Relaxed structures from a DFT study of an adlayer of SiH on Co/Si-terminated CoSi(100)

They can include metastable forms and reference structures, such as a clean host or a free molecule. Learned potentials proposed many of the starting structures, and made any amorphous part.

A slab (Co48H15Si63), relaxed in rev-vdW-DF2 with the first 48 atoms held:
126
Lattice="12.4992 0 0 -3.1248 9.3744 0 0 0 25" pbc="T T F"
Co 0 2.219 6
Co 6.25 2.219 6
Co 3.125 5.344 6
Co 9.374 5.344 6
Co 0 8.469 6
Co 6.25 8.469 6
Si 0.983 0 6.055
Si 7.232 0 6.055
Si 4.107 3.125 6.055
Si 10.357 3.125 6.055
Si 0.983 6.25 6.055
Si 7.232 6.25 6.055
Si 4.687 0.58 6.874
Si 10.937 0.58 6.874
Co 2.468 1.562 6.929
Co 8.718 1.562 6.929
Si 1.562 3.704 6.874
Si 7.812 3.704 6.874
Co -0.657 4.687 6.929
Co 5.593 4.687 6.929
Si -1.562 6.829 6.874
Si 4.687 6.829 6.874
Co 2.468 7.812 6.929
Co 8.718 7.812 6.929
Co 4.687 2.468 8.21
Co 10.937 2.468 8.21
Co 1.562 5.593 8.21
Co 7.812 5.593 8.21
Co -1.562 8.718 8.21
Co 4.687 8.718 8.21
Si 0.58 1.562 8.264
Si 6.829 1.562 8.264
Si 3.704 4.687 8.264
Si 9.954 4.687 8.264
Si 0.58 7.812 8.264
Si 6.829 7.812 8.264
Co 5.344 0 9.139
Co 11.594 0 9.139
Si 3.125 0.983 9.084
Si 9.374 0.983 9.084
Co 2.219 3.125 9.139
Co 8.469 3.125 9.139
Si 0 4.107 9.084
Si 6.25 4.107 9.084
Co -0.906 6.25 9.139
Co 5.344 6.25 9.139
Si 3.125 7.232 9.084
Si 9.374 7.232 9.084
Co -0.002 2.216 10.432
Co 6.251 2.197 10.426
Co 9.373 5.347 10.403
Co 0.022 8.469 10.442
Co 6.264 8.465 10.426
Si 0.988 0.014 10.478
Si 4.106 3.127 10.477
Si 10.352 3.114 10.482
Co 3.121 5.347 10.461
Si 0.996 6.257 10.518
Si 7.233 6.275 10.454
Si 4.11 9.364 10.496
Si 7.829 3.68 11.245
Si -1.567 6.85 11.248
Si 4.719 0.574 11.304
Si 10.943 0.574 11.305
Si 1.563 3.739 11.305
Co -0.641 4.696 11.293
Co 5.581 4.703 11.33
Si 4.702 6.829 11.281
Co 8.733 1.532 11.352
Co 2.476 1.582 11.355
Co 8.717 7.83 11.364
Co 2.476 7.795 11.453
Co 7.831 5.574 12.569
Co 4.721 8.636 12.614
Co -1.522 8.708 12.636
Si 0.566 1.608 12.689
Co 10.901 2.41 12.659
Co 4.726 2.472 12.655
Si 9.94 4.702 12.654
Si 6.845 7.868 12.73
Si 6.87 1.489 12.755
Si 3.761 4.738 12.768
Co 1.625 5.561 12.825
Si 0.611 7.8 12.785
Si 6.359 3.97 13.346
Si 3.165 0.845 13.42
Si -0.107 4.02 13.419
Co -0.981 6.206 13.431
Co 8.485 3.081 13.478
Si 9.421 7.162 13.482
Co 2.181 3.116 13.641
Co 5.329 0.042 13.686
Si 9.349 0.859 13.652
Si 3.304 7.155 13.668
Co 11.703 0.047 13.77
Co 5.485 6.141 13.862
Si 7.671 5.971 14.738
Si 4.12 2.709 14.838
Si -1.794 9.321 14.834
Si 10.195 3.211 14.92
H -1.284 6.269 14.972
Si 2.046 4.758 15.098
Si 0.433 6.333 15.081
Si 2.01 7.985 15.448
Si 7.365 2.983 15.453
Si 5.323 4.521 15.53
Si 8.147 8.132 15.546
Si 11.589 1.514 15.609
Si 1.327 2.217 15.571
Si 6.29 0.912 15.663
Si 8.503 0.214 15.805
H 10.344 4.407 15.821
Si 5.833 7.35 15.769
H 8.016 5.11 15.913
H -1.523 8.315 15.919
H 3.897 1.762 15.986
H 3.098 5.175 16.097
H 8.008 3.223 16.804
H 8.884 7.953 16.838
H 1.934 2.396 16.94
H 2.499 7.894 16.864
H 11.488 0.987 17.023
H 5.427 4.717 17.013
H 9.097 0.713 17.098
H 5.757 0.97 17.072
H 5.919 6.847 17.183

A slab (Co48H15Si63), relaxed in rev-vdW-DF2 with the first 48 atoms held:
126
Lattice="12.4992 0 0 -3.1248 9.3744 0 0 0 25" pbc="T T F"
Co 0 2.219 6
Co 6.25 2.219 6
Co 3.125 5.344 6
Co 9.374 5.344 6
Co 0 8.469 6
Co 6.25 8.469 6
Si 0.983 0 6.055
Si 7.232 0 6.055
Si 4.107 3.125 6.055
Si 10.357 3.125 6.055
Si 0.983 6.25 6.055
Si 7.232 6.25 6.055
Si 4.687 0.58 6.874
Si 10.937 0.58 6.874
Co 2.468 1.562 6.929
Co 8.718 1.562 6.929
Si 1.562 3.704 6.874
Si 7.812 3.704 6.874
Co -0.657 4.687 6.929
Co 5.593 4.687 6.929
Si -1.562 6.829 6.874
Si 4.687 6.829 6.874
Co 2.468 7.812 6.929
Co 8.718 7.812 6.929
Co 4.687 2.468 8.21
Co 10.937 2.468 8.21
Co 1.562 5.593 8.21
Co 7.812 5.593 8.21
Co -1.562 8.718 8.21
Co 4.687 8.718 8.21
Si 0.58 1.562 8.264
Si 6.829 1.562 8.264
Si 3.704 4.687 8.264
Si 9.954 4.687 8.264
Si 0.58 7.812 8.264
Si 6.829 7.812 8.264
Co 5.344 0 9.139
Co 11.594 0 9.139
Si 3.125 0.983 9.084
Si 9.374 0.983 9.084
Co 2.219 3.125 9.139
Co 8.469 3.125 9.139
Si 0 4.107 9.084
Si 6.25 4.107 9.084
Co -0.906 6.25 9.139
Co 5.344 6.25 9.139
Si 3.125 7.232 9.084
Si 9.374 7.232 9.084
Co 0.005 2.207 10.431
Co 6.242 2.205 10.436
Co 3.135 5.346 10.44
Co 9.37 5.337 10.403
Co 0.021 8.488 10.428
Co 6.264 8.461 10.424
Si 0.992 0.018 10.473
Si 4.108 3.134 10.495
Si 10.354 3.106 10.481
Si 0.995 6.27 10.487
Si 7.229 6.262 10.462
Si 4.109 9.364 10.495
Si -1.562 6.834 11.24
Si 4.703 0.603 11.321
Si 10.952 0.555 11.301
Si 1.567 3.713 11.297
Si 7.82 3.665 11.274
Co -0.65 4.685 11.291
Si 4.697 6.816 11.293
Co 8.736 1.52 11.351
Co 2.494 1.586 11.382
Co 5.577 4.7 11.372
Co 2.473 7.832 11.394
Co 8.723 7.813 11.366
Co 10.932 2.39 12.634
Co 1.585 5.587 12.638
Co 7.839 5.562 12.576
Co 4.717 8.63 12.611
Co -1.504 8.688 12.6
Si 6.877 1.481 12.744
Si 0.586 1.588 12.699
Co 4.715 2.489 12.72
Si 9.961 4.683 12.662
Si 0.604 7.859 12.734
Si 6.837 7.85 12.731
Si 3.708 4.7 12.787
Si -0.043 4.005 13.422
Si 6.351 4.021 13.437
Co -0.939 6.192 13.418
Si 3.148 0.96 13.546
Co 8.543 3.053 13.498
Si 9.425 7.086 13.474
Si 9.395 0.839 13.626
Si 3.212 7.148 13.571
Co 5.31 0.046 13.683
Co 2.124 3.131 13.664
Co 8.601 9.354 13.732
Co 5.411 6.177 13.863
Si 7.601 5.902 14.759
Si -1.789 9.088 14.766
Si 10.366 3.164 14.901
Si 0.711 6.146 14.867
Si 4.788 2.817 14.985
H -1.023 6.24 14.984
Si 7.361 2.868 15.386
Si 1.962 7.959 15.41
Si 1.598 1.944 15.534
Si 8.169 8.083 15.517
Si 11.776 1.432 15.601
Si 2.076 4.48 15.631
Si 4.342 5.032 15.6
Si 6.33 0.774 15.663
Si 8.595 0.223 15.78
H 10.427 4.337 15.846
Si 5.881 7.34 15.793
H -1.507 8.159 15.903
H 4.146 1.916 16.009
H 7.906 5.065 15.956
H 7.669 3.256 16.808
H 2.573 7.786 16.774
H 8.879 7.893 16.821
H 2.264 1.757 16.866
H 11.6 0.894 17.001
H 1.755 4.064 17.049
H 4.825 5.135 17.022
H 9.135 0.78 17.072
H 5.868 0.852 17.094
H 6.095 6.87 17.202

A slab (Co48H15Si63), relaxed in rev-vdW-DF2 with the first 48 atoms held:
126
Lattice="12.4992 0 0 -3.1248 9.3744 0 0 0 25" pbc="T T F"
Co 0 2.219 6
Co 6.25 2.219 6
Co 3.125 5.344 6
Co 9.374 5.344 6
Co 0 8.469 6
Co 6.25 8.469 6
Si 0.983 0 6.055
Si 7.232 0 6.055
Si 4.107 3.125 6.055
Si 10.357 3.125 6.055
Si 0.983 6.25 6.055
Si 7.232 6.25 6.055
Si 4.687 0.58 6.874
Si 10.937 0.58 6.874
Co 2.468 1.562 6.929
Co 8.718 1.562 6.929
Si 1.562 3.704 6.874
Si 7.812 3.704 6.874
Co -0.657 4.687 6.929
Co 5.593 4.687 6.929
Si -1.562 6.829 6.874
Si 4.687 6.829 6.874
Co 2.468 7.812 6.929
Co 8.718 7.812 6.929
Co 4.687 2.468 8.21
Co 10.937 2.468 8.21
Co 1.562 5.593 8.21
Co 7.812 5.593 8.21
Co -1.562 8.718 8.21
Co 4.687 8.718 8.21
Si 0.58 1.562 8.264
Si 6.829 1.562 8.264
Si 3.704 4.687 8.264
Si 9.954 4.687 8.264
Si 0.58 7.812 8.264
Si 6.829 7.812 8.264
Co 5.344 0 9.139
Co 11.594 0 9.139
Si 3.125 0.983 9.084
Si 9.374 0.983 9.084
Co 2.219 3.125 9.139
Co 8.469 3.125 9.139
Si 0 4.107 9.084
Si 6.25 4.107 9.084
Co -0.906 6.25 9.139
Co 5.344 6.25 9.139
Si 3.125 7.232 9.084
Si 9.374 7.232 9.084
Co 0.008 2.207 10.431
Co 6.254 2.222 10.438
Co 3.134 5.334 10.429
Co 9.373 5.337 10.412
Co 0.005 8.466 10.415
Co 6.269 8.471 10.427
Si 0.978 0.003 10.48
Si 7.246 0.009 10.492
Si 4.107 3.135 10.491
Si 10.361 3.096 10.474
Si 0.999 6.253 10.466
Si 7.225 6.261 10.484
Si 10.94 0.546 11.326
Si 4.709 0.591 11.278
Si 1.569 3.699 11.305
Si 7.808 3.702 11.278
Co -0.636 4.692 11.318
Si -1.555 6.813 11.255
Si 4.698 6.826 11.301
Co 2.488 7.814 11.33
Co 2.469 1.569 11.364
Co 8.72 1.557 11.383
Co 5.59 4.7 11.39
Co 8.714 7.803 11.366
Co 10.928 2.414 12.621
Si 9.984 4.634 12.616
Co 1.567 5.581 12.624
Co 7.851 5.553 12.63
Co -1.515 8.641 12.609
Co 4.73 8.679 12.586
Si 0.573 1.598 12.708
Co 4.682 2.448 12.664
Si 3.681 4.741 12.733
Si 0.619 7.828 12.66
Si 6.878 1.594 12.804
Si 6.838 7.809 12.799
Co 5.366 0.006 13.511
Si 3.151 0.856 13.465
Si -0.05 3.99 13.497
Si 6.268 4.031 13.529
Si 9.425 7.094 13.45
Si 3.181 7.222 13.541
Co 8.485 3.174 13.553
Co -0.865 6.18 13.603
Si 9.405 0.922 13.656
Co 2.147 3.172 13.74
Co 5.317 6.199 13.7
Co 8.602 9.319 13.709
Si 4.181 2.796 14.841
Si 1.097 6.3 14.814
Si -1.781 9.235 14.805
Si 8.452 5.129 14.885
H -1.116 6.807 14.938
Si 6.476 0.902 15.255
Si 9.812 2.924 15.424
Si 8.247 7.817 15.449
Si -1.61 5.036 15.452
Si 4.731 4.987 15.54
Si 11.568 1.347 15.572
Si 1.296 2.082 15.568
Si 5.971 7.331 15.624
Si 2.016 8.269 15.649
Si 2.387 4.575 15.667
Si 8.575 0.18 15.796
H -1.479 8.284 15.927
H 3.985 1.858 16.002
H 6.141 2.192 15.955
H 7.537 5.013 16.077
H 3.2 7.574 16.319
H 9.091 3.025 16.757
H -1.188 5.51 16.818
H 8.978 7.782 16.759
H 11.487 0.684 16.934
H 1.944 1.935 16.915
H 5.356 4.741 16.878
H 2.164 4.186 17.102
H 5.894 6.882 17.062
H 8.977 0.668 17.16

A slab (Co48H15Si63), relaxed in rev-vdW-DF2 with the first 48 atoms held:
126
Lattice="12.4992 0 0 -3.1248 9.3744 0 0 0 25" pbc="T T F"
Co 0 2.219 6
Co 6.25 2.219 6
Co 3.125 5.344 6
Co 9.374 5.344 6
Co 0 8.469 6
Co 6.25 8.469 6
Si 0.983 0 6.055
Si 7.232 0 6.055
Si 4.107 3.125 6.055
Si 10.357 3.125 6.055
Si 0.983 6.25 6.055
Si 7.232 6.25 6.055
Si 4.687 0.58 6.874
Si 10.937 0.58 6.874
Co 2.468 1.562 6.929
Co 8.718 1.562 6.929
Si 1.562 3.704 6.874
Si 7.812 3.704 6.874
Co -0.657 4.687 6.929
Co 5.593 4.687 6.929
Si -1.562 6.829 6.874
Si 4.687 6.829 6.874
Co 2.468 7.812 6.929
Co 8.718 7.812 6.929
Co 4.687 2.468 8.21
Co 10.937 2.468 8.21
Co 1.562 5.593 8.21
Co 7.812 5.593 8.21
Co -1.562 8.718 8.21
Co 4.687 8.718 8.21
Si 0.58 1.562 8.264
Si 6.829 1.562 8.264
Si 3.704 4.687 8.264
Si 9.954 4.687 8.264
Si 0.58 7.812 8.264
Si 6.829 7.812 8.264
Co 5.344 0 9.139
Co 11.594 0 9.139
Si 3.125 0.983 9.084
Si 9.374 0.983 9.084
Co 2.219 3.125 9.139
Co 8.469 3.125 9.139
Si 0 4.107 9.084
Si 6.25 4.107 9.084
Co -0.906 6.25 9.139
Co 5.344 6.25 9.139
Si 3.125 7.232 9.084
Si 9.374 7.232 9.084
Co -0.016 2.205 10.427
Co 6.245 2.204 10.433
Co 9.369 5.334 10.412
Co 3.132 5.353 10.446
Co 0.022 8.476 10.424
Co 6.277 8.47 10.427
Si 0.982 0.001 10.475
Si 7.241 0.003 10.479
Si 4.105 3.127 10.493
Si 10.346 3.111 10.494
Si 0.995 6.262 10.489
Si 7.24 6.266 10.47
Si 4.694 0.583 11.313
Si 10.957 0.576 11.325
Si 1.559 3.739 11.274
Si 7.825 3.681 11.263
Co -0.654 4.681 11.289
Si -1.565 6.803 11.263
Si 4.71 6.823 11.278
Co 8.739 1.539 11.374
Co 2.473 1.575 11.356
Co 5.589 4.7 11.352
Co 2.473 7.82 11.382
Co 8.719 7.812 11.392
Co 7.847 5.548 12.599
Co -1.529 8.636 12.565
Co 4.739 8.655 12.579
Si 0.56 1.608 12.674
Co 4.669 2.461 12.701
Co 10.896 2.454 12.723
Si 9.973 4.714 12.728
Co 1.668 5.618 12.706
Si 6.861 7.842 12.735
Si 6.836 1.506 12.751
Si 3.749 4.712 12.761
Si 0.595 7.785 12.768
Si 6.315 3.964 13.403
Si -0.023 4.064 13.388
Si 3.102 0.891 13.489
Co 2.128 3.143 13.518
Co 8.443 3.058 13.506
Co -0.899 6.204 13.526
Si 3.272 7.231 13.522
Si 9.358 0.819 13.619
Si 9.496 7.123 13.569
Co 2.216 9.36 13.607
Co 11.727 0.023 13.758
Co 5.456 6.167 13.845
Si -1.787 9.327 14.743
Si 7.662 5.925 14.759
Si 3.798 2.828 14.943
Si 10.131 2.968 14.956
Si 1.862 5.846 15.07
Si 1.348 8.128 15.22
Si 7.225 2.892 15.461
Si 1.018 3.137 15.546
Si 5.14 4.588 15.51
Si 8.169 8.091 15.539
Si 6.276 0.747 15.584
Si 11.799 1.46 15.622
Si -0.37 5.286 15.557
Si 8.527 0.197 15.782
H 10.351 4.236 15.796
Si 5.866 7.341 15.772
H 3.048 5.407 15.931
H 7.939 5.071 15.956
H -1.625 8.505 15.986
H 3.816 1.81 16.055
H 0.615 8.619 16.438
H 7.821 3.193 16.82
H 8.897 7.922 16.835
H 1.692 3.209 16.902
H 5.709 0.642 16.982
H 11.7 0.958 17.042
H 5.417 4.758 16.974
H -0.823 5.577 16.964
H 9.089 0.721 17.081
H 5.925 6.854 17.192

A slab (Co48H16Si64), relaxed in rev-vdW-DF2 with the first 48 atoms held:
128
Lattice="12.4992 0 0 -3.1248 9.3744 0 0 0 25" pbc="T T F"
Co 0 2.219 6
Co 6.25 2.219 6
Co 3.125 5.344 6
Co 9.374 5.344 6
Co 0 8.469 6
Co 6.25 8.469 6
Si 0.983 0 6.055
Si 7.232 0 6.055
Si 4.107 3.125 6.055
Si 10.357 3.125 6.055
Si 0.983 6.25 6.055
Si 7.232 6.25 6.055
Si 4.687 0.58 6.874
Si 10.937 0.58 6.874
Co 2.468 1.562 6.929
Co 8.718 1.562 6.929
Si 1.562 3.704 6.874
Si 7.812 3.704 6.874
Co -0.657 4.687 6.929
Co 5.593 4.687 6.929
Si -1.562 6.829 6.874
Si 4.687 6.829 6.874
Co 2.468 7.812 6.929
Co 8.718 7.812 6.929
Co 4.687 2.468 8.21
Co 10.937 2.468 8.21
Co 1.562 5.593 8.21
Co 7.812 5.593 8.21
Co -1.562 8.718 8.21
Co 4.687 8.718 8.21
Si 0.58 1.562 8.264
Si 6.829 1.562 8.264
Si 3.704 4.687 8.264
Si 9.954 4.687 8.264
Si 0.58 7.812 8.264
Si 6.829 7.812 8.264
Co 5.344 0 9.139
Co 11.594 0 9.139
Si 3.125 0.983 9.084
Si 9.374 0.983 9.084
Co 2.219 3.125 9.139
Co 8.469 3.125 9.139
Si 0 4.107 9.084
Si 6.25 4.107 9.084
Co -0.906 6.25 9.139
Co 5.344 6.25 9.139
Si 3.125 7.232 9.084
Si 9.374 7.232 9.084
Co -0.003 2.21 10.449
Co 6.259 2.205 10.41
Co 3.148 5.334 10.434
Co 9.369 5.341 10.409
Co 0.015 8.48 10.411
Co 6.269 8.476 10.446
Si 0.979 0.024 10.495
Si 7.245 0.006 10.486
Si 4.105 3.135 10.489
Si 10.352 3.103 10.502
Si 0.996 6.253 10.469
Si 7.229 6.275 10.48
Si 7.801 3.694 11.249
Si -1.563 6.845 11.228
Si 4.694 0.581 11.289
Si 10.954 0.579 11.346
Si 1.57 3.706 11.306
Co -0.634 4.666 11.314
Si 4.698 6.835 11.254
Co 2.481 7.834 11.329
Co 8.727 1.532 11.379
Co 2.453 1.594 11.412
Co 5.553 4.722 11.36
Co 8.711 7.825 11.418
Co 4.711 2.448 12.593
Co 1.594 5.574 12.579
Co 7.797 5.562 12.615
Co 4.702 8.63 12.622
Co -1.49 8.702 12.614
Co 10.895 2.444 12.704
Si 9.961 4.685 12.679
Si 0.609 7.788 12.718
Si 6.817 1.484 12.787
Si 0.579 1.654 12.788
Si 6.824 7.849 12.795
Si 3.691 4.637 12.876
Co 8.448 3.067 13.437
Si 6.266 3.974 13.386
Co -0.919 6.198 13.354
Si 3.177 7.146 13.445
Si 3.257 0.909 13.518
Si 9.469 7.055 13.492
Si -0.009 4.154 13.576
Si 9.326 0.839 13.689
Co 2.213 9.269 13.657
Co 11.7 0.054 13.807
Co 2.224 3.093 13.921
Co 5.375 6.164 14.171
Si 7.638 5.905 14.781
Si -1.842 9.113 14.754
Si 10.07 3.195 14.937
Si 7.422 2.793 15.392
Si -0.34 6.684 15.388
Si 1.694 7.885 15.463
Si 6.231 0.789 15.568
Si 11.391 1.439 15.609
Si 8.331 8.047 15.561
Si 2.346 1.525 15.694
Si 0.571 3.072 15.652
Si 5.485 4.265 15.701
Si 3.219 4.007 15.794
H 10.253 4.405 15.816
Si 3.529 6.281 15.755
H -1.27 8.018 15.83
Si 8.45 0.18 15.892
H 8.043 5.05 15.94
Si 6.058 7.388 15.991
H 3.398 1.28 16.726
H 8.118 3.057 16.72
H -0.655 6.072 16.734
H 0.604 4.021 16.816
H 9.138 7.897 16.818
H 5.583 1.081 16.895
H 1.829 8.363 16.89
H 11.348 0.934 17.035
H 5.934 4.699 17.074
H 3.952 6.728 17.137
H 8.938 0.761 17.194
H 2.931 3.67 17.239
H 6.265 6.866 17.379

A slab (Co48H16Si64), relaxed in rev-vdW-DF2 with the first 48 atoms held:
128
Lattice="12.4992 0 0 -3.1248 9.3744 0 0 0 25" pbc="T T F"
Co 0 2.219 6
Co 6.25 2.219 6
Co 3.125 5.344 6
Co 9.374 5.344 6
Co 0 8.469 6
Co 6.25 8.469 6
Si 0.983 0 6.055
Si 7.232 0 6.055
Si 4.107 3.125 6.055
Si 10.357 3.125 6.055
Si 0.983 6.25 6.055
Si 7.232 6.25 6.055
Si 4.687 0.58 6.874
Si 10.937 0.58 6.874
Co 2.468 1.562 6.929
Co 8.718 1.562 6.929
Si 1.562 3.704 6.874
Si 7.812 3.704 6.874
Co -0.657 4.687 6.929
Co 5.593 4.687 6.929
Si -1.562 6.829 6.874
Si 4.687 6.829 6.874
Co 2.468 7.812 6.929
Co 8.718 7.812 6.929
Co 4.687 2.468 8.21
Co 10.937 2.468 8.21
Co 1.562 5.593 8.21
Co 7.812 5.593 8.21
Co -1.562 8.718 8.21
Co 4.687 8.718 8.21
Si 0.58 1.562 8.264
Si 6.829 1.562 8.264
Si 3.704 4.687 8.264
Si 9.954 4.687 8.264
Si 0.58 7.812 8.264
Si 6.829 7.812 8.264
Co 5.344 0 9.139
Co 11.594 0 9.139
Si 3.125 0.983 9.084
Si 9.374 0.983 9.084
Co 2.219 3.125 9.139
Co 8.469 3.125 9.139
Si 0 4.107 9.084
Si 6.25 4.107 9.084
Co -0.906 6.25 9.139
Co 5.344 6.25 9.139
Si 3.125 7.232 9.084
Si 9.374 7.232 9.084
Co 0.006 2.213 10.446
Co 6.243 2.208 10.433
Co 9.354 5.335 10.404
Co 0.022 8.478 10.422
Co 6.269 8.47 10.436
Si 0.987 0.021 10.474
Si 7.245 0.009 10.489
Si 4.101 3.125 10.504
Si 10.353 3.103 10.49
Co 3.135 5.337 10.458
Si 0.996 6.253 10.489
Si 7.221 6.265 10.473
Si -1.575 6.832 11.229
Si 4.708 6.835 11.248
Si 4.716 0.602 11.301
Si 10.958 0.564 11.325
Si 1.581 3.727 11.324
Si 7.81 3.689 11.266
Co -0.64 4.678 11.291
Co 5.562 4.693 11.347
Co 8.733 1.534 11.364
Co 2.489 1.587 11.377
Co 2.487 7.831 11.353
Co 8.71 7.81 11.377
Si 9.931 4.689 12.648
Co 7.778 5.583 12.626
Co 4.734 8.634 12.615
Co -1.496 8.687 12.585
Si 0.598 1.621 12.725
Co 10.921 2.412 12.676
Co 4.717 2.467 12.738
Co 1.612 5.628 12.708
Si 0.616 7.807 12.722
Si 6.87 1.508 12.782
Si 3.748 4.741 12.848
Si 6.847 7.855 12.781
Si 3.19 0.844 13.448
Si -0.053 4.025 13.426
Si 6.315 4.004 13.405
Co -0.964 6.178 13.381
Co 8.489 3.082 13.489
Si 9.44 7.113 13.479
Si 3.215 7.214 13.485
Co 11.744 0.012 13.744
Si 9.385 0.843 13.664
Co 2.234 9.351 13.651
Co 2.153 3.197 13.802
Co 5.359 6.152 14.272
Si 7.679 5.929 14.8
Si -1.698 9.168 14.771
Si 4.074 2.74 14.946
Si 10.237 3.195 14.913
Si 0.628 6.168 14.892
H -1.11 6.257 14.931
Si 7.447 2.902 15.476
Si 1.798 8.074 15.502
Si 6.392 0.798 15.626
Si 11.584 1.45 15.612
Si 1.356 1.98 15.578
Si 8.379 8.086 15.557
Si 5.46 4.374 15.744
Si 2.076 4.565 15.694
H 10.408 4.394 15.805
Si 3.603 6.363 15.848
H -1.3 8.183 15.823
Si 8.611 0.228 15.862
H 3.962 1.656 15.983
H 8.126 5.088 15.957
Si 6.146 7.421 16.032
H 8.118 3.129 16.815
H 9.188 7.879 16.799
H 1.987 1.879 16.936
H 1.33 8.501 16.869
H 5.868 0.901 17.037
H 11.438 0.874 17.005
H 9.088 0.858 17.143
H 1.836 4.136 17.119
H 5.608 4.605 17.222
H 3.942 6.624 17.297
H 6.336 6.874 17.415

A slab (Co48H16Si64), relaxed in rev-vdW-DF2 with the first 48 atoms held:
128
Lattice="12.4992 0 0 -3.1248 9.3744 0 0 0 25" pbc="T T F"
Co 0 2.219 6
Co 6.25 2.219 6
Co 3.125 5.344 6
Co 9.374 5.344 6
Co 0 8.469 6
Co 6.25 8.469 6
Si 0.983 0 6.055
Si 7.232 0 6.055
Si 4.107 3.125 6.055
Si 10.357 3.125 6.055
Si 0.983 6.25 6.055
Si 7.232 6.25 6.055
Si 4.687 0.58 6.874
Si 10.937 0.58 6.874
Co 2.468 1.562 6.929
Co 8.718 1.562 6.929
Si 1.562 3.704 6.874
Si 7.812 3.704 6.874
Co -0.657 4.687 6.929
Co 5.593 4.687 6.929
Si -1.562 6.829 6.874
Si 4.687 6.829 6.874
Co 2.468 7.812 6.929
Co 8.718 7.812 6.929
Co 4.687 2.468 8.21
Co 10.937 2.468 8.21
Co 1.562 5.593 8.21
Co 7.812 5.593 8.21
Co -1.562 8.718 8.21
Co 4.687 8.718 8.21
Si 0.58 1.562 8.264
Si 6.829 1.562 8.264
Si 3.704 4.687 8.264
Si 9.954 4.687 8.264
Si 0.58 7.812 8.264
Si 6.829 7.812 8.264
Co 5.344 0 9.139
Co 11.594 0 9.139
Si 3.125 0.983 9.084
Si 9.374 0.983 9.084
Co 2.219 3.125 9.139
Co 8.469 3.125 9.139
Si 0 4.107 9.084
Si 6.25 4.107 9.084
Co -0.906 6.25 9.139
Co 5.344 6.25 9.139
Si 3.125 7.232 9.084
Si 9.374 7.232 9.084
Co 0.006 2.215 10.442
Co 6.245 2.206 10.435
Co 9.358 5.337 10.407
Co 0.025 8.484 10.421
Co 6.264 8.466 10.437
Si 0.986 0.024 10.47
Si 7.243 0.003 10.497
Si 4.102 3.127 10.502
Si 10.353 3.104 10.487
Co 3.137 5.337 10.451
Si 0.997 6.258 10.481
Si 7.221 6.266 10.475
Si -1.571 6.838 11.224
Si 4.718 0.608 11.307
Si 10.95 0.561 11.315
Si 1.576 3.719 11.312
Si 7.814 3.689 11.267
Co -0.643 4.683 11.3
Co 5.572 4.691 11.338
Si 4.703 6.824 11.27
Co 8.726 1.536 11.363
Co 2.486 1.587 11.376
Co 2.489 7.83 11.363
Co 8.71 7.814 11.38
Si 9.935 4.689 12.649
Co 7.792 5.588 12.627
Co 4.718 8.623 12.627
Co -1.488 8.695 12.583
Si 0.595 1.62 12.724
Co 10.921 2.394 12.653
Co 4.717 2.489 12.736
Co 1.584 5.599 12.671
Si 0.621 7.824 12.701
Si 6.872 1.508 12.789
Si 3.739 4.741 12.841
Si 6.834 7.854 12.782
Si 6.329 4.007 13.394
Co -0.949 6.194 13.377
Si 3.183 0.862 13.456
Co 8.504 3.088 13.503
Si -0.078 4.02 13.453
Si 9.446 7.108 13.461
Si 3.179 7.167 13.522
Co 11.737 0.007 13.74
Si 9.384 0.856 13.652
Co 2.213 9.373 13.655
Co 2.142 3.172 13.823
Co 5.381 6.176 14.214
Si 7.657 5.969 14.807
Si -1.726 9.083 14.763
Si 4.092 2.789 14.941
Si 10.304 3.225 14.903
H -1.064 6.224 14.935
Si 0.679 6.243 14.852
Si 7.435 2.938 15.49
Si 8.334 8.106 15.544
Si 6.429 0.808 15.62
Si 11.612 1.451 15.617
Si 1.413 1.875 15.584
Si 1.706 8.196 15.554
Si 5.47 4.424 15.724
Si 1.828 4.453 15.664
H 10.395 4.399 15.841
H -1.355 8.114 15.838
Si 8.662 0.262 15.869
Si 3.693 6.842 15.88
H 4.019 1.706 15.984
H 8.114 5.115 15.952
Si 6.049 7.399 16.091
H 3.144 5.339 16.248
H 8.112 3.152 16.827
H 9.08 7.937 16.834
H 1.048 8.704 16.811
H 2.057 1.825 16.939
H 5.898 0.847 17.034
H 11.443 0.886 17.01
H 1.551 4.076 17.098
H 9.116 0.894 17.157
H 5.531 4.68 17.205
H 6.375 6.857 17.449
